Relaxed structures from a DFT study of gaseous SiH(NHMe); name: hydrido(methylamido)silicon

They can include metastable forms and fragments. An ion may have rearranged or come apart. Learned potentials proposed many of the starting structures.

The neutral form of SiH(NHMe) (1 C, 5 H, 1 N and 1 Si atoms, singlet), relaxed in ωB97X-D3(BJ):
8
pbc="F F F"
Si 0.671 -1.358 1.102
H 0.068 -1.15 2.491
C 0.001 0.41 -0.967
N -0.124 -0.013 0.42
H -0.965 0.385 -1.482
H 0.681 -0.269 -1.486
H 0.408 1.423 -1.042
H -0.74 0.572 0.964

The cation of SiH(NHMe) (1 C, 5 H, 1 N and 1 Si atoms, charge +1, doublet), relaxed in ωB97X-D3(BJ):
8
pbc="F F F"
Si 1.144 1.225 0.872
H 1.072 0.468 2.154
C -0.545 -0.62 -0.349
N 0.284 0.609 -0.38
H -1.578 -0.362 -0.582
H -0.16 -1.33 -1.08
H -0.503 -1.068 0.645
H 0.287 1.078 -1.28

The anion of SiH(NHMe) (1 C, 5 H, 1 N and 1 Si atoms, charge -1, doublet), relaxed in ωB97X-D3(BJ):
8
pbc="F F F"
Si 1.664 1.057 0.518
H 1.579 -0.118 1.521
C -0.631 -0.501 -0.233
N -0.001 0.796 -0.131
H -1.704 -0.419 -0.467
H -0.173 -1.163 -0.991
H -0.539 -1.014 0.729
H -0.194 1.363 -0.945
